Relaxed structures from a DFT study of Ru at the Σ9 (221)[1-10] symmetric tilt grain boundary in bcc Mo

They can include metastable forms and reference structures, such as a clean host or a free molecule. Learned potentials proposed many of the starting structures, and made any amorphous part.

A bicrystal and its third vector (Mo143Ru), relaxed in r2SCAN:
144
Lattice="6.6838 6.6838 -0.0022 -6.6838 6.6838 -0.002 -0.0003 -0.0081 25.6857" pbc="T T T"
Mo -2.229 5.874 0.527
Mo 2.228 5.87 0.523
Mo -2.228 11.041 0.548
Mo 0 12.558 0.525
Mo -0.001 4.357 0.552
Mo 2.228 11.042 0.55
Mo -2.227 2.848 0.964
Mo 2.228 2.846 0.962
Mo -0.001 9.532 0.961
Mo -0.001 1.437 1.786
Mo -2.227 8.121 1.782
Mo 2.228 8.12 1.783
Mo -4.456 6.61 2.28
Mo 0 6.61 2.279
Mo 4.456 6.61 2.277
Mo -2.227 5.035 2.835
Mo 2.228 5.036 2.833
Mo -0.001 11.719 2.833
Mo -2.228 10.275 3.248
Mo 2.228 10.275 3.247
Mo 0 3.591 3.252
Mo -4.456 8.792 3.804
Mo 0 8.793 3.809
Mo 4.455 8.793 3.809
Mo 0 0.639 4.369
Mo -2.228 7.323 4.365
Mo 2.228 7.324 4.366
Mo -4.456 5.819 4.879
Mo 0 5.82 4.879
Mo 4.455 5.82 4.877
Mo -2.229 4.331 5.391
Mo 2.228 4.333 5.389
Mo 0.001 11.015 5.389
Mo -0.001 2.846 5.92
Mo -2.228 9.53 5.916
Mo 2.228 9.527 5.926
Mo -4.456 8.049 6.435
Mo 0 8.046 6.436
Mo 4.456 8.046 6.436
Mo -2.228 6.555 6.977
Mo 2.228 6.556 6.977
Mo 0 13.239 6.975
Mo -4.456 5.079 7.502
Mo 0 5.075 7.501
Mo 4.456 5.075 7.499
Mo -2.229 3.582 8.017
Mo 2.228 3.582 8.014
Mo 0.001 10.266 8.015
Mo -0.004 2.104 8.527
Mo -2.225 8.788 8.523
Mo 2.228 8.796 8.52
Mo -4.456 7.292 9.074
Mo 0.003 7.292 9.079
Mo 4.453 7.292 9.08
Mo -2.222 5.815 9.593
Mo 2.228 5.823 9.59
Mo -0.007 12.499 9.591
Mo 0.004 4.341 10.161
Mo -2.233 11.024 10.157
Mo 2.228 11.019 10.161
Mo -2.238 2.844 10.644
Mo 2.228 2.844 10.629
Mo 0.01 9.528 10.642
Mo -0.001 1.428 11.039
Mo -2.227 8.112 11.035
Mo 2.228 8.104 11.059
Mo -4.456 6.486 11.751
Mo 0.037 6.499 11.778
Mo 4.418 6.499 11.776
Mo -2.214 5.018 12.066
Mo 2.228 5.009 12.07
Mo -0.014 11.702 12.064
Mo -0.01 0.794 13.364
Mo -2.215 2.296 13.385
Mo 2.227 2.308 13.393
Ru 2.227 7.443 13.369
Mo -2.22 7.478 13.36
Mo -0.014 8.98 13.383
Mo 0.015 3.819 13.809
Mo -2.245 10.502 13.805
Mo 2.227 10.453 13.806
Mo -2.223 5.223 14.63
Mo 2.227 5.218 14.622
Mo -0.007 11.907 14.628
Mo -4.457 6.735 15.106
Mo 0.031 6.753 15.104
Mo 4.423 6.753 15.104
Mo -0.004 1.623 15.673
Mo -2.226 8.306 15.669
Mo 2.227 8.319 15.657
Mo -2.236 3.063 16.089
Mo 2.227 3.059 16.1
Mo 0.006 9.747 16.087
Mo -4.457 4.555 16.64
Mo 0.002 4.555 16.64
Mo 4.451 4.555 16.638
Mo -2.226 6.022 17.199
Mo 2.227 6.028 17.203
Mo -0.005 12.706 17.197
Mo -4.457 7.527 17.706
Mo 0.003 7.525 17.707
Mo 4.45 7.525 17.707
Mo -0.004 2.328 18.23
Mo -2.226 9.012 18.226
Mo 2.227 9.018 18.236
Mo -2.229 3.817 18.754
Mo 2.227 3.817 18.752
Mo -0.001 10.5 18.751
Mo -4.457 5.302 19.273
Mo -0.003 5.298 19.275
Mo 4.456 5.298 19.273
Mo -0.001 0.107 19.811
Mo -2.229 6.791 19.807
Mo 2.227 6.79 19.809
Mo -4.457 8.27 20.331
Mo -0.002 8.27 20.335
Mo 4.456 8.27 20.335
Mo 0 3.082 20.849
Mo -2.23 9.766 20.845
Mo 2.227 9.764 20.843
Mo -2.23 4.556 21.367
Mo 2.227 4.557 21.364
Mo 0 11.24 21.365
Mo -4.457 6.052 21.914
Mo -0.001 6.053 21.914
Mo 4.455 6.053 21.912
Mo -0.001 0.845 22.426
Mo -2.229 7.529 22.422
Mo 2.227 7.53 22.424
Mo -2.23 2.326 22.986
Mo 2.227 2.325 22.989
Mo 0 9.01 22.983
Mo -0.002 3.807 23.476
Mo -2.228 10.491 23.471
Mo 2.227 10.491 23.475
Mo -2.228 5.233 23.883
Mo 2.227 5.232 23.881
Mo -0.002 11.917 23.881
Mo -4.457 6.854 24.593
Mo -0.001 6.855 24.597
Mo 4.455 6.855 24.597
Mo -0.002 1.642 24.901
Mo -2.228 8.326 24.897
Mo 2.227 8.326 24.898

A bicrystal and its third vector (Mo47Ru), relaxed in r2SCAN:
48
Lattice="4.4559 0 -0.0004 2.2279 6.6838 -0.0028 -0.0022 -0.0101 25.6571" pbc="T T T"
Mo 2.227 5.872 0.526
Mo 4.455 4.356 0.551
Mo 2.226 2.847 0.953
Mo 4.454 1.441 1.785
Mo 4.455 6.612 2.272
Mo 2.227 5.039 2.835
Mo 4.455 3.593 3.244
Mo 2.227 2.111 3.81
Mo 4.455 0.641 4.367
Mo 4.455 5.823 4.878
Mo 2.227 4.333 5.386
Mo 4.455 2.849 5.929
Mo 2.227 1.367 6.433
Mo 2.227 6.563 6.975
Mo 4.455 5.084 7.501
Mo 2.227 3.593 8.02
Mo 4.455 2.117 8.513
Mo 2.227 0.618 9.078
Mo 2.227 5.83 9.593
Mo 4.455 4.357 10.174
Mo 2.227 2.837 10.629
Mo 4.454 1.425 11.037
Mo 4.454 6.509 11.775
Mo 2.227 5.026 12.076
Ru 4.453 0.774 13.349
Mo 2.225 2.304 13.355
Mo 4.453 3.79 13.8
Mo 2.224 5.225 14.613
Mo 2.224 0.08 15.063
Mo 4.452 1.624 15.638
Mo 2.224 3.044 16.07
Mo 4.452 4.559 16.608
Mo 2.224 6.026 17.167
Mo 2.224 0.84 17.675
Mo 4.452 2.329 18.211
Mo 2.224 3.814 18.726
Mo 4.452 5.296 19.244
Mo 4.452 0.102 19.78
Mo 2.224 1.58 20.309
Mo 4.452 3.075 20.815
Mo 2.225 4.548 21.339
Mo 4.452 6.043 21.884
Mo 4.453 0.836 22.396
Mo 2.225 2.318 22.954
Mo 4.453 3.797 23.447
Mo 2.224 5.225 23.856
Mo 2.224 0.16 24.569
Mo 4.452 1.632 24.871
